Relaxed surfaces of NbNiLiO4 (P4322)

Miller indices refer to the conventional cell with roughly a = 6.0 Å, c = 8.4 Å. A slab's termination, or an adsorbate's site, needn't be the most stable one. Unless it was free, the lattice is the bulk crystal's, which may come from another functional.

A (110) slab with OH added as an adsorbate (1 H, 8 Li, 8 Nb, 8 Ni and 33 O atoms, net moment 1 μB), relaxed in r2SCAN with the first 29 atoms held:
58
Lattice="8.4165 0 0 0 8.5284 0 0 0 23.3084" pbc="T T F"
Li 1.853 2.715 6.777
O 6.119 1.213 7.111
O 4.037 2.932 7.112
O 0.158 7.387 7.105
O 2.196 0.912 7.237
O 2.049 5.498 7.174
O 3.995 7.673 7.224
Ni 6.15 3.173 7.276
O 8.409 3.336 7.305
O 6.393 5.154 7.313
Ni 0.042 5.39 7.316
Nb 4.305 1.089 7.512
Nb 1.982 7.352 7.491
Li 7.357 0.022 8.077
Li 3.21 4.334 8.287
Nb 6.267 5.485 9.149
Nb 8.397 3.073 9.184
O 6.413 3.32 9.288
O 8.245 5.206 9.337
O 2.126 7.515 9.35
O 4.132 0.991 9.372
Ni 2.072 1.062 9.371
O 0.017 1.188 9.381
O 6.232 7.363 9.368
Ni 4.174 7.459 9.382
O 1.945 3.166 9.453
O 4.319 5.373 9.476
Li 5.233 2.219 10.399
Li 1.024 6.309 10.41
O 0.11 3.161 11.316
O 6.168 5.521 11.34
Ni 8.322 1.048 11.429
O 2.005 1.152 11.421
O 4.022 3.356 11.416
O 4.198 7.349 11.39
Ni 6.279 7.499 11.412
O 8.38 7.504 11.372
O 2.179 5.222 11.524
O 6.364 0.829 11.552
Nb 2.049 3.014 11.639
Nb 4.122 5.474 11.615
Li 7.435 4.208 12.486
Li 3.133 8.505 12.65
Nb 0.151 7.439 13.224
O 6.365 7.54 13.305
O 6.254 2.999 13.431
Ni 4.252 3.133 13.414
O 8.251 0.789 13.511
O 2.179 3.365 13.471
O 4.231 5.178 13.47
Ni 1.909 5.321 13.544
O 4.277 1.149 13.589
O 1.957 7.274 13.621
Nb 6.126 1.136 13.658
O 8.248 5.603 13.713
Li 6.103 5.78 13.962
O 6.391 0.868 15.553
H 7.246 0.995 15.972

A (110) slab with OH added as an adsorbate (1 H, 8 Li, 8 Nb, 8 Ni and 33 O atoms, net moment 1 μB), relaxed in r2SCAN with the first 29 atoms held:
58
Lattice="8.4165 0 0 0 8.5284 0 0 0 23.3084" pbc="T T F"
Li 1.853 2.715 6.777
O 6.119 1.213 7.111
O 4.037 2.932 7.112
O 0.158 7.387 7.105
O 2.196 0.912 7.237
O 2.049 5.498 7.174
O 3.995 7.673 7.224
Ni 6.15 3.173 7.276
O 8.409 3.336 7.305
O 6.393 5.154 7.313
Ni 0.042 5.39 7.316
Nb 4.305 1.089 7.512
Nb 1.982 7.352 7.491
Li 7.357 0.022 8.077
Li 3.21 4.334 8.287
Nb 6.267 5.485 9.149
Nb 8.397 3.073 9.184
O 6.413 3.32 9.288
O 8.245 5.206 9.337
O 2.126 7.515 9.35
O 4.132 0.991 9.372
Ni 2.072 1.062 9.371
O 0.017 1.188 9.381
O 6.232 7.363 9.368
Ni 4.174 7.459 9.382
O 1.945 3.166 9.453
O 4.319 5.373 9.476
Li 5.233 2.219 10.399
Li 1.024 6.309 10.41
O 0.107 3.162 11.332
Ni 8.389 1.064 11.428
O 2.021 1.189 11.435
O 6.148 5.36 11.352
O 4.231 7.345 11.418
Ni 6.275 7.456 11.431
O 8.324 7.511 11.431
O 6.346 1.01 11.458
O 4.047 3.319 11.472
O 2.228 5.197 11.511
Nb 2.06 3.082 11.639
Nb 4.166 5.461 11.623
Li 7.409 4.202 12.549
Li 3.154 8.512 12.662
Nb 6.184 1.153 13.316
Nb 0.098 7.41 13.284
Ni 4.259 3.141 13.49
O 2.186 3.414 13.483
O 4.215 5.189 13.516
O 8.223 0.811 13.587
O 1.947 7.23 13.564
O 6.392 7.613 13.557
O 4.356 1.14 13.666
O 6.269 3.002 13.654
O 8.228 5.617 13.815
Ni 2.061 5.335 13.913
Li 6.018 5.846 14.104
O 2.143 5.214 15.697
H 1.245 5.082 16.032

A (110) slab (8 Li, 8 Nb, 8 Ni and 32 O atoms), relaxed in r2SCAN with the first 29 atoms held:
56
Lattice="8.4165 0 0 0 8.5284 0 0 0 23.3084" pbc="T T F"
Li 1.853 2.715 6.777
O 6.119 1.213 7.111
O 4.037 2.932 7.112
O 0.158 7.387 7.105
O 2.196 0.912 7.237
O 2.049 5.498 7.174
O 3.995 7.673 7.224
Ni 6.15 3.173 7.276
O 8.409 3.336 7.305
O 6.393 5.154 7.313
Ni 0.042 5.39 7.316
Nb 4.305 1.089 7.512
Nb 1.982 7.352 7.491
Li 7.357 0.022 8.077
Li 3.21 4.334 8.287
Nb 6.267 5.485 9.149
Nb 8.397 3.073 9.184
O 6.413 3.32 9.288
O 8.245 5.206 9.337
O 2.126 7.515 9.35
O 4.132 0.991 9.372
Ni 2.072 1.062 9.371
O 0.017 1.188 9.381
O 6.232 7.363 9.368
Ni 4.174 7.459 9.382
O 1.945 3.166 9.453
O 4.319 5.373 9.476
Li 5.233 2.219 10.399
Li 1.024 6.309 10.41
O 0.111 3.156 11.332
Ni 8.382 1.07 11.426
O 2.023 1.166 11.44
O 6.153 5.363 11.355
O 4.225 7.341 11.427
Ni 6.28 7.467 11.436
O 8.339 7.538 11.435
O 6.333 1.014 11.459
O 4.036 3.323 11.472
O 2.204 5.208 11.521
Nb 4.188 5.456 11.626
Nb 2.059 3.044 11.66
Li 7.419 4.196 12.522
Li 3.147 8.507 12.729
Nb 6.188 1.176 13.317
Nb 0.095 7.441 13.294
Ni 4.25 3.139 13.492
O 2.184 3.375 13.497
O 4.203 5.193 13.504
Ni 1.939 5.356 13.532
O 8.203 0.856 13.581
O 6.257 3.03 13.636
O 6.404 7.618 13.572
O 4.364 1.142 13.701
O 8.243 5.597 13.695
O 1.909 7.315 13.694
Li 6.065 5.808 14.034

A (110) slab (8 Li, 8 Nb, 8 Ni and 32 O atoms), relaxed in HSE06+D4 with the first 29 atoms held:
56
Lattice="8.4165 0 0 0 8.5284 0 0 0 23.3084" pbc="T T F"
Li 1.853 2.715 6.777
O 6.119 1.213 7.111
O 4.037 2.932 7.112
O 0.158 7.387 7.105
O 2.196 0.912 7.237
O 2.049 5.498 7.174
O 3.995 7.673 7.224
Ni 6.15 3.173 7.276
O 8.409 3.336 7.305
O 6.393 5.154 7.313
Ni 0.042 5.39 7.316
Nb 4.305 1.089 7.512
Nb 1.982 7.352 7.491
Li 7.357 0.022 8.077
Li 3.21 4.334 8.287
Nb 6.267 5.485 9.149
Nb 8.397 3.073 9.184
O 6.413 3.32 9.288
O 8.245 5.206 9.337
O 2.126 7.515 9.35
O 4.132 0.991 9.372
Ni 2.072 1.062 9.371
O 0.017 1.188 9.381
O 6.232 7.363 9.368
Ni 4.174 7.459 9.382
O 1.945 3.166 9.453
O 4.319 5.373 9.476
Li 5.233 2.219 10.399
Li 1.024 6.309 10.41
O 0.122 3.164 11.303
O 6.144 5.358 11.318
Ni 8.383 1.07 11.414
O 2.028 1.194 11.444
O 4.027 3.325 11.447
O 4.22 7.313 11.431
Ni 6.28 7.469 11.418
O 8.349 7.534 11.448
O 6.328 1.017 11.468
O 2.218 5.207 11.498
Nb 2.067 3.058 11.626
Nb 4.185 5.443 11.596
Li 7.411 4.188 12.495
Li 3.147 8.501 12.73
Nb 6.193 1.166 13.312
Nb 0.086 7.438 13.292
Ni 4.254 3.132 13.477
O 2.18 3.376 13.452
O 4.223 5.186 13.46
Ni 1.928 5.353 13.513
O 8.191 0.841 13.575
O 6.265 3.005 13.607
O 6.41 7.617 13.555
O 4.381 1.13 13.684
O 8.233 5.605 13.665
O 1.889 7.314 13.682
Li 6.05 5.832 13.99

A (110) slab with OH added as an adsorbate (1 H, 8 Li, 8 Nb, 8 Ni and 33 O atoms, net moment 1 μB), relaxed in HSE06+D4 with the first 29 atoms held:
58
Lattice="8.4165 0 0 0 8.5284 0 0 0 23.3084" pbc="T T F"
Li 1.853 2.715 6.777
O 6.119 1.213 7.111
O 4.037 2.932 7.112
O 0.158 7.387 7.105
O 2.196 0.912 7.237
O 2.049 5.498 7.174
O 3.995 7.673 7.224
Ni 6.15 3.173 7.276
O 8.409 3.336 7.305
O 6.393 5.154 7.313
Ni 0.042 5.39 7.316
Nb 4.305 1.089 7.512
Nb 1.982 7.352 7.491
Li 7.357 0.022 8.077
Li 3.21 4.334 8.287
Nb 6.267 5.485 9.149
Nb 8.397 3.073 9.184
O 6.413 3.32 9.288
O 8.245 5.206 9.337
O 2.126 7.515 9.35
O 4.132 0.991 9.372
Ni 2.072 1.062 9.371
O 0.017 1.188 9.381
O 6.232 7.363 9.368
Ni 4.174 7.459 9.382
O 1.945 3.166 9.453
O 4.319 5.373 9.476
Li 5.233 2.219 10.399
Li 1.024 6.309 10.41
O 0.121 3.165 11.288
O 6.163 5.525 11.3
Ni 8.323 1.036 11.415
O 2.012 1.175 11.423
O 4.011 3.352 11.387
O 4.181 7.319 11.391
Ni 6.277 7.49 11.382
O 8.391 7.489 11.375
O 6.349 0.803 11.531
O 2.19 5.213 11.505
Nb 2.057 3.022 11.605
Nb 4.116 5.46 11.585
Li 7.434 4.17 12.475
Li 3.123 8.491 12.637
Nb 0.144 7.42 13.209
O 6.363 7.519 13.243
O 6.265 2.943 13.398
Ni 4.262 3.115 13.391
O 2.176 3.353 13.429
O 4.266 5.158 13.419
O 8.239 0.748 13.499
Ni 1.886 5.3 13.528
O 4.287 1.126 13.558
Nb 6.119 1.099 13.615
O 1.936 7.252 13.595
O 8.23 5.595 13.686
Li 6.101 5.783 13.905
O 6.377 0.808 15.502
H 7.225 0.953 15.921
